Relaxed surfaces of Ba2CoWO6 (Fm-3m)

Miller indices refer to the conventional cell with roughly a = 8.1 Å. A slab's termination, or an adsorbate's site, needn't be the most stable one. Unless it was free, the lattice is the bulk crystal's, which may come from another functional.

A (111) slab (16 Ba, 8 Co, 48 O and 8 W atoms), relaxed in r2SCAN:
80
Lattice="5.7238 0 0 0 9.9139 0 0 0 34.5482" pbc="T T F"
Co 0 9.869 8.556
Ba 0 6.473 9.025
O 1.535 9.066 8.988
O 4.189 9.066 8.988
O 0 1.735 9.074
Ba 2.862 1.786 9.148
O 2.862 6.74 9.12
O 1.353 4.081 9.215
O 4.37 4.081 9.215
W 0 3.344 10.205
W 2.862 8.213 10.187
O 1.473 7.505 11.292
O 4.251 7.505 11.292
O 2.862 9.863 11.261
O 1.37 2.467 11.374
O 4.354 2.467 11.374
O 0 4.89 11.387
Ba 2.862 4.947 11.363
Ba 0 0.037 11.569
Co 2.862 1.658 12.556
Co 0 6.612 12.594
Ba 0 3.309 13.718
Ba 2.862 8.255 13.743
O 1.367 0.774 13.839
O 4.357 0.774 13.839
O 2.862 3.391 13.815
O 1.502 5.763 13.797
O 4.221 5.763 13.797
O 0 8.333 13.819
W 2.862 4.963 14.912
W 0 9.908 14.969
O 1.497 4.181 16.035
O 4.227 4.181 16.035
O 2.862 6.538 16.042
O 0 1.569 16.062
Ba 2.862 1.665 16.078
Ba 0 6.597 16.119
O 1.363 9.114 16.064
O 4.361 9.114 16.064
Co 0 3.319 17.266
Co 2.862 8.248 17.282
Ba 2.862 4.969 18.429
O 2.862 0.084 18.487
O 1.499 2.453 18.484
O 4.225 2.453 18.484
O 0 5.028 18.506
O 1.365 7.385 18.513
O 4.358 7.385 18.513
Ba 0 9.902 18.471
W 2.862 1.658 19.579
W 0 6.604 19.636
O 1.495 0.879 20.709
O 4.229 0.879 20.709
O 2.862 3.233 20.73
O 0 8.175 20.733
Ba 0 3.311 20.805
O 1.359 5.804 20.751
O 4.364 5.804 20.751
Ba 2.862 8.257 20.83
Co 2.862 4.954 21.954
Co 0 9.908 21.992
Ba 2.862 1.615 22.979
Ba 0 6.62 23.185
O 2.862 6.676 23.162
O 1.492 9.1 23.174
O 4.232 9.1 23.174
O 0 1.703 23.287
O 1.389 4.061 23.256
O 4.335 4.061 23.256
W 2.862 8.222 24.343
W 0 3.354 24.361
O 1.509 7.486 25.334
O 4.215 7.486 25.334
O 0 4.826 25.428
Ba 0 9.78 25.4
Ba 2.862 5.094 25.524
O 2.862 9.832 25.474
O 1.327 2.5 25.56
O 4.397 2.5 25.56
Co 2.862 1.697 25.993

A (111) slab (8 Ba, 4 Co, 24 O and 4 W atoms, net moment 1.7 μB), relaxed in r2SCAN with the first 20 atoms held:
40
Lattice="5.7238 0 0 -2.8619 4.957 0 0 0 33.3849" pbc="T T F"
Co 2.862 1.652 12.587
O 1.363 0.787 13.813
O 4.361 0.787 13.813
Ba 0 3.305 13.75
O 2.862 3.383 13.813
W 0 0 14.931
O 0 1.574 16.048
O -1.499 4.17 16.048
O 1.499 4.17 16.048
Ba 2.862 1.652 16.111
Co 0 3.305 17.274
Ba 0 0 18.437
O 2.862 0.078 18.5
O 1.499 2.439 18.5
O 4.225 2.439 18.5
W 2.862 1.652 19.618
O 1.499 0.865 20.735
O 4.225 0.865 20.735
O 2.862 3.226 20.735
Ba 0 3.305 20.798
Co 0 0 8.425
O 0 1.745 9.066
Ba 2.862 1.652 9.145
O -1.351 4.084 9.066
O 1.351 4.084 9.066
W 0 3.305 10.17
O -1.376 2.51 11.303
O 1.376 2.51 11.303
O 0 4.893 11.303
Ba 0 0 11.52
Co 0 0 22.061
O 0 1.672 23.085
O -1.414 4.121 23.085
O 1.414 4.121 23.085
Ba 2.862 1.652 23.169
W 0 3.305 24.397
O -1.359 2.52 25.296
O 1.359 2.52 25.296
O 0 4.873 25.296
Ba 0 0 25.441

A (110) slab (16 Ba, 8 Co, 48 O and 8 W atoms), relaxed in r2SCAN:
80
Lattice="9.9139 0 0 3.3046 9.3741 0 0 0 27.1121" pbc="T T F"
O 9.069 1.198 8.017
O 7.454 3.489 8.017
O 5.764 5.885 8.017
O 4.15 8.176 8.017
W 8.262 2.343 9.124
W 4.957 7.031 9.124
Ba 1.529 1.085 9.275
O 6.624 1.182 9.29
O 9.9 3.505 9.29
Ba 5.081 3.602 9.275
Ba 8.138 5.772 9.275
O 3.319 5.869 9.29
O 6.595 8.192 9.29
Ba 11.69 8.289 9.275
Co 4.957 0 9.567
Co 1.652 4.687 9.567
O 9.055 1.224 10.69
O 4.057 1.277 10.659
O 2.552 3.41 10.659
O 7.468 3.463 10.69
O 5.751 5.911 10.69
O 10.667 5.964 10.659
O 4.163 8.15 10.69
O 9.161 8.098 10.659
Co 0 0 12.101
O 1.736 1.235 12.104
Ba 6.677 1.207 12.108
W 3.305 2.344 12.12
O 4.873 3.452 12.104
Ba 9.847 3.48 12.108
Co 6.609 4.687 12.101
Ba 3.372 5.894 12.108
O 8.346 5.922 12.104
W 9.914 7.031 12.12
O 11.482 8.139 12.104
Ba 6.542 8.167 12.108
O 4.095 1.208 13.418
O 2.514 3.479 13.418
O 10.704 5.895 13.418
O 9.124 8.166 13.418
O 9.052 1.208 13.694
O 7.471 3.479 13.694
O 5.747 5.895 13.694
O 4.167 8.166 13.694
Co 4.957 0 15.011
Ba 1.72 1.207 15.004
O 6.693 1.235 15.008
W 8.262 2.344 14.993
Ba 4.89 3.48 15.004
O 9.83 3.452 15.008
Co 1.652 4.687 15.011
O 3.389 5.922 15.008
Ba 8.329 5.894 15.004
W 4.957 7.031 14.993
O 6.525 8.139 15.008
Ba 11.499 8.167 15.004
O 4.098 1.224 16.422
O 2.511 3.463 16.422
O 10.708 5.911 16.422
O 9.12 8.15 16.422
O 9.014 1.277 16.453
O 7.509 3.41 16.453
O 5.71 5.964 16.453
O 4.204 8.098 16.453
Co 0 0 17.545
Co 6.609 4.687 17.545
Ba 6.486 1.085 17.837
O 1.667 1.182 17.822
O 4.943 3.505 17.822
Ba 10.038 3.602 17.837
Ba 3.181 5.772 17.837
O 8.276 5.869 17.822
O 11.552 8.192 17.822
Ba 6.733 8.289 17.837
W 3.305 2.343 17.988
W 9.914 7.031 17.988
O 4.112 1.198 19.095
O 2.498 3.489 19.096
O 10.721 5.885 19.096
O 9.107 8.176 19.095

A (331) slab (12 Ba, 6 Co, 36 O and 6 W atoms, net moment 0.9 μB), relaxed in r2SCAN with the first 21 atoms held:
60
Lattice="5.7238 0 0 2.8619 12.4951 0 0 0 27.756" pbc="T T F"
Co 0 0 12.019
O 1.363 4.261 12.418
O 4.361 4.261 12.418
O 2.862 10.431 12.506
Ba 5.724 10.53 12.489
W 2.862 8.552 12.948
Ba 5.724 6.574 13.408
O 2.862 6.673 13.39
O 1.499 0.347 13.478
O 4.225 0.347 13.478
Co 2.862 4.609 13.878
Ba 5.724 2.644 14.348
O 4.225 8.87 14.278
O 7.223 8.87 14.278
O 2.862 2.545 14.366
W 2.862 0.666 14.808
O 5.724 11.281 15.25
O 1.363 4.956 15.338
O 4.361 4.956 15.338
Ba 2.862 11.183 15.267
Co 5.724 9.218 15.737
O 4.317 11.435 8.062
O 7.131 11.435 8.062
Ba 5.724 1.229 8.689
O 2.862 1.13 8.827
W 5.724 11.839 9.103
O 5.724 9.601 9.733
Ba 2.862 9.988 9.66
O 1.353 3.698 9.791
O 4.371 3.698 9.791
Co 5.724 7.919 10.441
O 5.724 6.003 10.644
O 4.363 12.053 10.648
O 7.085 12.053 10.648
Ba 2.862 5.723 10.651
W 5.724 3.909 10.983
Ba 2.862 1.936 11.418
O 5.724 2.068 11.475
O 4.194 8.198 11.626
O 7.253 8.198 11.626
Ba 2.862 7.391 16.11
O 1.55 1.004 16.212
O 4.174 1.004 16.212
O 5.724 7.099 16.36
W 5.724 5.239 16.712
Ba 2.862 3.386 16.996
O 5.724 3.261 17.113
O 4.235 9.602 17.16
O 7.213 9.602 17.16
Co 5.724 1.285 17.309
O 1.381 5.464 18.03
O 4.343 5.464 18.03
O 2.862 11.921 18.038
Ba 5.724 11.75 18.062
W 2.862 10.047 18.648
Co 2.862 6.266 18.856
O 2.862 8.081 19.026
Ba 5.724 8.133 18.993
O 4.265 10.275 19.739
O 7.182 10.275 19.739

A (100) slab (12 Ba, 6 Co, 36 O and 6 W atoms), relaxed in r2SCAN:
60
Lattice="5.7238 0 0 0 11.4698 0 0 0 27.9635" pbc="T T F"
O 2.862 2.859 8.001
O 2.862 8.595 8.001
Ba 0 2.86 8.149
Ba 0 8.595 8.149
W 2.862 2.864 9.829
W 2.862 8.599 9.829
O 1.436 1.509 9.892
O 4.288 1.509 9.892
O 1.438 4.214 9.892
O 4.286 4.214 9.892
O 1.436 7.244 9.892
O 4.287 7.244 9.892
O 1.438 9.949 9.892
O 4.286 9.949 9.892
Co 0 5.73 10.089
Co 0 11.465 10.089
O 2.862 2.857 11.82
O 2.862 8.592 11.82
Ba 2.862 0.002 11.869
Ba 2.862 5.737 11.869
Ba 0 2.861 11.979
Ba 0 8.596 11.979
O 0 5.725 12.054
O 0 11.46 12.054
O 1.362 1.348 13.978
O 4.362 1.348 13.978
Co 2.862 2.856 13.982
O 1.362 4.365 13.986
O 4.362 4.365 13.986
W 0 5.724 13.982
O 1.362 7.083 13.978
O 4.362 7.083 13.978
Co 2.862 8.591 13.982
O 1.362 10.1 13.986
O 4.362 10.1 13.986
W 0 11.459 13.982
O 0 5.723 15.909
O 0 11.458 15.909
Ba 0 2.852 15.984
Ba 0 8.587 15.984
O 2.862 2.855 16.143
Ba 2.862 5.711 16.094
O 2.862 8.59 16.143
Ba 2.862 11.446 16.094
Co 0 5.718 17.875
Co 0 11.452 17.875
O 1.438 1.499 18.071
O 4.286 1.499 18.071
W 2.862 2.849 18.134
O 1.436 4.203 18.071
O 4.288 4.203 18.071
O 1.438 7.233 18.071
O 4.286 7.233 18.071
W 2.862 8.584 18.134
O 1.436 9.938 18.072
O 4.287 9.938 18.072
Ba 0 2.853 19.814
Ba 0 8.587 19.814
O 2.862 2.853 19.962
O 2.862 8.588 19.962
